Relaxed structures: C2/c Ta2O5(110) on Pm-3m SrTiO3(100)

2 cells of Ta2O5(110) on 5 of SrTiO3(100), with [001] along [011]; the film is strained by +4.2% and −0.4% in the plane and −1.2% along its normal. The learned potential PET-MAD placed the film on the substrate, for up to three pairs of terminations. DFT then relaxed up to 6 Å on each side of the interface, with the rest of the substrate held and the rest of the film rigid, and the same atoms of each slab alone.

The strained slab of C2/c Ta2O5(110) alone (80 O and 32 Ta atoms), relaxed in r2SCAN+rVV10:
112
Lattice="3.902 3.902 0 -11.7059 7.804 0 0 0 30.24" pbc="T T F"
O -2.699 5.623 6.568
O -8.551 9.525 6.568
O 0.264 3.299 6.656
O -5.589 7.201 6.656
Ta -1.118 4.531 7.107
Ta -6.971 8.433 7.107
O 2.295 4.708 7.567
O -3.558 8.61 7.567
O -0.091 5.859 7.72
O -5.944 9.761 7.72
Ta 1.965 2.717 7.751
Ta -3.888 6.619 7.751
O -1.865 3.59 8.465
O -7.718 7.491 8.465
O -4.576 5.095 8.615
O -10.429 8.997 8.615
Ta -2.372 1.756 8.998
Ta -8.225 5.658 8.998
O -2.449 6.823 9.072
O -8.302 10.725 9.072
O 0.851 3.809 9.443
O -5.002 7.711 9.443
O -0.838 1.645 10.138
Ta -5.142 3.925 10.138
O -6.691 5.547 10.138
Ta -10.995 7.827 10.138
O -3.73 2.728 10.181
O -9.583 6.63 10.181
Ta 0.103 3.201 11.173
O -1.398 4.373 11.151
O -4.245 5.485 11.23
Ta -5.75 7.103 11.173
O -7.251 8.275 11.151
O -10.098 9.387 11.23
O -2.12 7.265 11.893
O -7.973 11.167 11.893
O 1.236 4.259 12.175
O -4.617 8.161 12.175
Ta -2.599 5.226 12.375
Ta -8.452 9.128 12.375
O -0.565 2.169 12.667
O -6.418 6.071 12.667
O -3.204 3.637 13.119
O -9.057 7.539 13.119
Ta 2.729 4.486 13.415
Ta -3.124 8.388 13.415
O -1.104 5.451 13.613
O -6.957 9.353 13.613
O 2.252 2.444 13.894
O -3.6 6.346 13.894
O -5.39 4.212 14.529
O -11.243 8.114 14.529
Ta -3.881 2.6 14.657
O 1.519 5.321 14.669
Ta -9.734 6.502 14.657
O -4.334 9.222 14.669
Ta 1.358 1.882 15.583
O -0.137 3.064 15.57
Ta -4.495 5.784 15.583
O -5.99 6.966 15.57
O -2.985 4.169 15.712
O -8.838 8.071 15.712
O -0.87 5.938 16.345
O -6.723 9.839 16.345
O 2.486 2.931 16.627
O -3.367 6.833 16.627
Ta -1.349 3.898 16.826
Ta -7.202 7.8 16.826
O 0.685 0.842 17.118
O -5.168 4.744 17.118
O -1.954 2.31 17.571
O -7.807 6.212 17.571
Ta -1.874 7.06 17.866
Ta -7.727 10.962 17.866
O 0.146 4.123 18.064
O -5.707 8.025 18.064
O -2.35 5.019 18.346
O -8.203 8.921 18.346
O -4.129 2.907 19.015
O -9.982 6.809 19.015
O 2.774 4.021 19.074
Ta 1.27 5.187 19.065
O -3.079 7.923 19.074
Ta -4.583 9.089 19.065
O 1.212 1.761 20.063
O -1.688 2.839 20.104
Ta -3.233 4.472 20.111
O -4.641 5.662 20.063
O -7.541 6.741 20.104
Ta -9.086 8.374 20.111
O 0.529 4.573 20.8
O -5.324 8.475 20.8
O -2.025 5.49 21.166
O -7.878 9.392 21.166
Ta -0.161 2.723 21.25
Ta -6.014 6.625 21.25
O -3.789 3.296 21.638
O -9.642 7.198 21.638
O -0.651 0.88 21.761
O -6.504 4.782 21.761
O 1.45 2.498 22.53
Ta -0.584 5.671 22.48
O -4.403 6.4 22.53
Ta -6.437 9.573 22.48
O -0.93 3.689 22.661
O -6.783 7.591 22.661
Ta 2.492 3.834 23.109
Ta -3.361 7.736 23.109
O 1.128 5.075 23.576
O -4.725 8.977 23.576
O -1.783 6.672 23.672
O -7.636 10.574 23.672

The interface (155 O, 25 Sr, 32 Ta and 25 Ti atoms), relaxed in r2SCAN+rVV10:
237
Lattice="3.902 3.902 0 -11.7059 7.804 0 0 0 50.4" pbc="T T F"
O 0.046 1.98 6.893
O -5.815 3.937 6.886
O -1.913 3.937 6.886
O 1.989 3.937 6.886
O -7.758 5.881 6.893
O -3.856 5.881 6.893
O 0.046 5.881 6.893
O -9.717 7.839 6.886
O -5.815 7.839 6.886
O -7.758 9.783 6.893
Ti -2.012 1.905 6.98
Ti 1.89 1.905 6.98
Ti -5.914 5.806 6.98
Ti -2.012 5.806 6.98
Ti -5.914 9.708 6.98
Sr -3.937 3.886 8.72
Sr -0.035 3.886 8.72
Sr 3.867 3.886 8.72
Sr -7.839 7.787 8.72
Sr -3.937 7.788 8.72
O -1.932 1.957 8.821
O -5.834 5.859 8.821
O -1.932 5.859 8.821
O -9.736 9.761 8.821
O -5.834 9.761 8.821
Ti -1.994 1.948 10.789
Ti 1.908 1.948 10.789
O 0.022 1.952 10.771
O -5.825 3.902 10.772
O -1.923 3.902 10.772
O 1.979 3.903 10.772
Ti -5.896 5.85 10.789
Ti -1.994 5.85 10.789
O -7.782 5.854 10.771
O -3.88 5.854 10.771
O 0.022 5.854 10.771
O -9.727 7.804 10.772
O -5.825 7.805 10.772
O -7.782 9.756 10.771
Ti -5.896 9.752 10.789
Sr 0 0 12.71
O -1.951 1.951 12.71
O 1.951 1.951 12.71
Sr -3.902 3.902 12.71
Sr 0 3.902 12.71
O -5.853 5.853 12.71
O -1.951 5.853 12.71
Sr -7.804 7.804 12.71
Sr -3.902 7.804 12.71
O -5.853 9.755 12.71
Ti -1.951 1.951 14.661
O 0 1.951 14.661
Ti 1.951 1.951 14.661
O -5.853 3.902 14.661
O -1.951 3.902 14.661
O 1.951 3.902 14.661
O -7.804 5.853 14.661
Ti -5.853 5.853 14.661
O -3.902 5.853 14.661
Ti -1.951 5.853 14.661
O 0 5.853 14.661
O -9.755 7.804 14.661
O -5.853 7.804 14.661
O -7.804 9.755 14.661
Ti -5.853 9.755 14.661
Sr 0 0 16.612
O -1.951 1.951 16.612
O 1.951 1.951 16.612
Sr -3.902 3.902 16.612
Sr 0 3.902 16.612
O -5.853 5.853 16.612
O -1.951 5.853 16.612
Sr -7.804 7.804 16.612
Sr -3.902 7.804 16.612
O -5.853 9.755 16.612
Ti -1.951 1.951 18.563
O 0 1.951 18.563
Ti 1.951 1.951 18.563
O -5.853 3.902 18.563
O -1.951 3.902 18.563
O 1.951 3.902 18.563
O -7.804 5.853 18.563
Ti -5.853 5.853 18.563
O -3.902 5.853 18.563
Ti -1.951 5.853 18.563
O 0 5.853 18.563
O -9.755 7.804 18.563
O -5.853 7.804 18.563
O -7.804 9.755 18.563
Ti -5.853 9.755 18.563
O -1.974 1.997 20.458
Sr -3.903 3.928 20.501
Sr 0.034 3.855 20.486
Sr 3.853 3.932 20.461
O -5.859 5.845 20.548
O -1.992 5.92 20.546
Sr -7.81 7.78 20.506
Sr -3.911 7.796 20.543
O -9.738 9.71 20.455
O -5.778 9.703 20.547
O 0 1.905 22.317
O 1.891 3.9 22.391
Ti -1.89 5.864 22.391
O 0.006 5.96 22.412
Ti -5.924 9.73 22.4
O -7.812 9.79 22.363
Ti -1.969 1.954 22.49
O -1.888 3.974 22.47
O -9.712 7.745 22.466
Ti -9.776 9.723 22.481
O -5.819 3.886 22.648
O -3.82 5.883 22.644
O -5.939 7.829 22.58
O -7.878 5.798 22.724
Ti -5.877 5.839 22.7
Sr 3.769 3.985 24.174
O -1.881 2.001 24.29
O -9.793 9.678 24.299
Sr 0.1 3.71 24.363
Sr -3.721 3.97 24.375
Sr -7.967 7.75 24.448
O -5.783 5.912 24.466
Sr -3.931 7.771 24.466
O -6.402 9.898 24.727
O -1.431 5.625 24.853
O -2.519 7.321 26.509
O -8.204 11.2 26.505
O 0.55 4.614 26.607
O -5.082 8.607 26.569
Ta -0.93 5.93 26.693
Ta -6.466 9.996 26.652
O -3.684 3.412 27.08
O -9.308 7.472 27.138
O -1.301 2.296 27.36
O -7.053 6.241 27.439
Ta 2.253 4.247 27.689
Ta -3.564 8.192 27.827
O -7.356 9.03 28.011
O -1.762 5.106 28.121
O 1.552 2.687 28.486
O -4.289 6.598 28.555
Ta -2.126 3.317 28.727
Ta -7.867 7.336 28.737
O -0.26 0.566 29.037
O -6.046 4.445 29.101
O 1.071 5.389 29.258
O -4.738 9.363 29.29
O -0.627 3.268 29.907
O -9.298 8.202 29.886
Ta 0.989 1.588 29.999
O -3.457 4.225 29.951
O -6.423 7.193 29.963
Ta -4.807 5.487 30.053
Ta 0.348 4.803 31.012
O -1.16 5.962 30.994
Ta -5.505 8.731 31.007
O -7.015 9.889 30.982
O 1.845 3.175 31.088
O -3.987 7.091 31.116
O 0.081 1.065 31.746
O -5.772 4.967 31.746
O -2.417 1.961 32.028
O -8.27 5.863 32.028
Ta -2.35 6.83 32.228
Ta -8.203 10.732 32.228
O -0.316 3.773 32.52
O -6.169 7.675 32.52
O -2.955 5.242 32.972
O -8.808 9.143 32.972
Ta -0.923 2.188 33.268
Ta -6.776 6.09 33.268
O -0.855 7.055 33.466
O -6.708 10.957 33.466
O 2.502 4.049 33.747
O -3.351 7.95 33.747
O 0.713 1.915 34.382
O -5.14 5.816 34.382
O -2.133 3.023 34.522
Ta -3.631 4.205 34.51
O -7.986 6.925 34.522
Ta -9.484 8.107 34.51
Ta 1.608 3.486 35.436
O 0.112 4.668 35.423
Ta -4.245 7.388 35.436
O -5.741 8.57 35.423
O -2.736 5.774 35.565
O -8.589 9.675 35.565
O -4.522 3.64 36.198
O -10.375 7.542 36.198
O 2.735 4.535 36.48
O -3.118 8.437 36.48
Ta -1.1 5.502 36.679
Ta -6.953 9.404 36.679
O 0.934 2.446 36.971
O -4.919 6.348 36.971
O -1.705 3.914 37.424
O -7.558 7.816 37.424
Ta 0.327 0.86 37.719
Ta -5.526 4.762 37.719
O 0.395 5.727 37.917
O -5.458 9.629 37.917
O -2.101 6.623 38.199
O -7.954 10.525 38.199
O -0.879 1.723 38.927
Ta -2.383 2.889 38.918
O -3.88 4.511 38.868
O -6.732 5.625 38.927
Ta -8.236 6.791 38.918
O -9.733 8.413 38.868
O 1.461 3.365 39.916
O -4.392 7.267 39.916
O -1.439 4.443 39.958
Ta -2.984 6.076 39.964
O -7.292 8.345 39.958
Ta -8.837 9.978 39.964
O -3.124 2.275 40.653
O -8.977 6.177 40.653
O -1.776 7.094 41.019
O -7.629 10.996 41.019
Ta 0.089 4.327 41.103
Ta -5.764 8.229 41.103
O -3.54 4.9 41.491
O -9.393 8.802 41.491
O -0.402 2.484 41.614
O -6.255 6.386 41.614
Ta -4.237 3.373 42.333
Ta -10.089 7.275 42.333
O 1.699 4.103 42.383
O -4.154 8.005 42.383
O -0.68 5.293 42.514
O -6.533 9.195 42.514
Ta -1.16 1.536 42.962
Ta -7.013 5.438 42.962
O -2.525 2.778 43.429
O -8.378 6.68 43.429
O 0.418 0.472 43.525
O -5.435 4.374 43.525
